Relaxed structures: Pbcn FeAl3Si2(100) on P-4m2 CdZnTe2(112) [zincblende (110)]

1 cell of FeAl3Si2(100) on 1 of CdZnTe2(112), with [010] along [1-10]; the film is strained by +4.2% and −4.7% in the plane and +0.5% along its normal. The learned potential PET-MAD placed the film on the substrate, for up to three pairs of terminations. DFT then relaxed up to 6 Å on each side of the interface, with the rest of the substrate held and the rest of the film rigid, and the same atoms of each slab alone.

The interface (24 Al, 10 Cd, 8 Fe, 16 Si, 20 Te and 10 Zn atoms), relaxed in r2SCAN+rVV10:
88
Lattice="6.2657 0 0 0 8.9427 0 0 0 48" pbc="T T F"
Te 1.535 8.486 7.437
Te 1.324 4.248 7.6
Cd 2.679 1.925 8.251
Zn 2.688 6.335 8.289
Cd 0.087 8.62 9.842
Zn 0.023 4.149 9.881
Te 4.729 6.304 9.881
Te 4.747 1.997 10.079
Te 1.564 4.096 12.065
Zn 3.133 1.951 12.18
Cd 3.133 6.423 12.18
Te 1.566 8.753 12.272
Te 4.699 1.897 14.322
Cd 0 4.228 14.415
Zn 0 8.699 14.415
Te 4.699 6.558 14.508
Te 1.566 8.645 16.558
Cd 3.133 2.033 16.65
Te 1.566 4.362 16.743
Zn 3.133 6.504 16.65
Te 4.699 6.45 18.793
Zn 0 4.309 18.885
Cd 0 8.78 18.885
Te 4.699 2.167 18.978
Te 1.566 4.255 21.028
Zn 3.133 2.114 21.121
Cd 3.133 6.585 21.121
Te 1.566 8.915 21.213
Te 4.731 2.05 23.203
Cd 6.25 4.395 23.378
Te 4.691 6.726 23.435
Zn 0.004 8.85 23.359
Cd 3.137 2.174 25.465
Zn 3.014 6.679 25.504
Te 1.511 8.842 25.545
Te 1.587 4.498 25.703
Te 4.817 6.537 27.433
Te 4.818 2.51 27.674
Cd 0.227 0.039 28.067
Zn 0.719 4.21 28.194
Si 2.611 0.444 29.649
Al 3.133 3.057 29.796
Si 5.118 5.187 29.841
Al 4.646 7.749 29.873
Al 0.586 2.135 30.274
Al 0.911 6.663 30.304
Fe 0.887 4.396 30.596
Fe 0.527 8.859 30.721
Al 3.066 5.44 31.28
Al 4.618 0.979 31.372
Si 5.064 3.466 31.661
Si 2.598 8.024 31.684
Si 1.848 3.597 32.565
Si 5.851 8.066 32.648
Al 1.427 1.079 32.726
Al 6.201 5.516 32.701
Fe 3.951 4.396 33.534
Al 3.814 2.15 33.611
Al 3.853 6.623 33.577
Fe 3.709 8.86 33.599
Al 6.172 3.33 34.391
Al 1.495 7.81 34.416
Si 1.801 5.216 34.549
Si 5.848 0.752 34.587
Si 2.731 0.742 35.618
Si 4.922 5.209 35.619
Al 3 3.364 35.804
Al 4.651 7.832 35.802
Fe 0.807 4.378 36.575
Fe 0.58 8.849 36.573
Al 0.664 2.135 36.68
Al 0.723 6.606 36.675
Al 4.551 1.043 37.502
Al 3.102 5.517 37.505
Si 2.696 8.063 37.55
Si 4.954 3.589 37.559
Si 1.871 3.539 38.548
Si 5.782 8.011 38.546
Al 1.468 0.922 38.924
Al 6.187 5.394 38.915
Fe 3.977 4.298 39.485
Fe 3.675 8.766 39.477
Al 3.715 2.055 40.015
Al 3.955 6.53 40.022
Al 6.138 3.16 40.382
Al 1.518 7.614 40.373
Si 5.748 0.346 40.61
Si 1.907 4.834 40.61

The strained slab of Pbcn FeAl3Si2(100) alone (24 Al, 8 Fe and 16 Si atoms), relaxed in r2SCAN+rVV10:
48
Lattice="6.2657 0 0 0 8.9427 0 0 0 25.6" pbc="T T F"
Si 2.572 0.359 7.229
Si 5.043 4.831 7.23
Al 2.975 3.237 7.421
Al 4.641 7.709 7.421
Al 0.531 2.123 7.846
Al 0.818 6.594 7.847
Fe 0.853 4.359 8.387
Fe 0.497 8.831 8.386
Al 4.545 0.999 8.927
Al 3.071 5.47 8.927
Si 5.008 3.576 9.311
Si 2.608 8.047 9.31
Si 1.844 3.658 10.298
Si 5.772 8.129 10.297
Al 1.406 1.089 10.37
Al 6.21 5.56 10.37
Al 3.798 2.179 11.221
Al 3.818 6.65 11.22
Fe 3.95 4.418 11.315
Fe 3.666 8.89 11.314
Al 6.152 3.361 12.092
Al 1.466 7.834 12.091
Si 5.819 0.756 12.255
Si 1.797 5.228 12.255
Si 2.713 0.756 13.316
Si 4.904 5.223 13.316
Al 2.981 3.378 13.501
Al 4.633 7.846 13.5
Fe 0.789 4.392 14.273
Fe 0.562 8.864 14.27
Al 0.646 2.149 14.378
Al 0.704 6.62 14.373
Al 4.533 1.057 15.199
Al 3.084 5.531 15.202
Si 2.678 8.077 15.248
Si 4.936 3.603 15.257
Si 1.853 3.554 16.246
Si 5.764 8.025 16.244
Al 1.449 0.936 16.621
Al 6.168 5.409 16.613
Fe 3.958 4.312 17.183
Fe 3.657 8.78 17.174
Al 3.696 2.069 17.713
Al 3.937 6.544 17.72
Al 6.119 3.174 18.08
Al 1.499 7.628 18.07
Si 5.729 0.36 18.308
Si 1.888 4.848 18.308
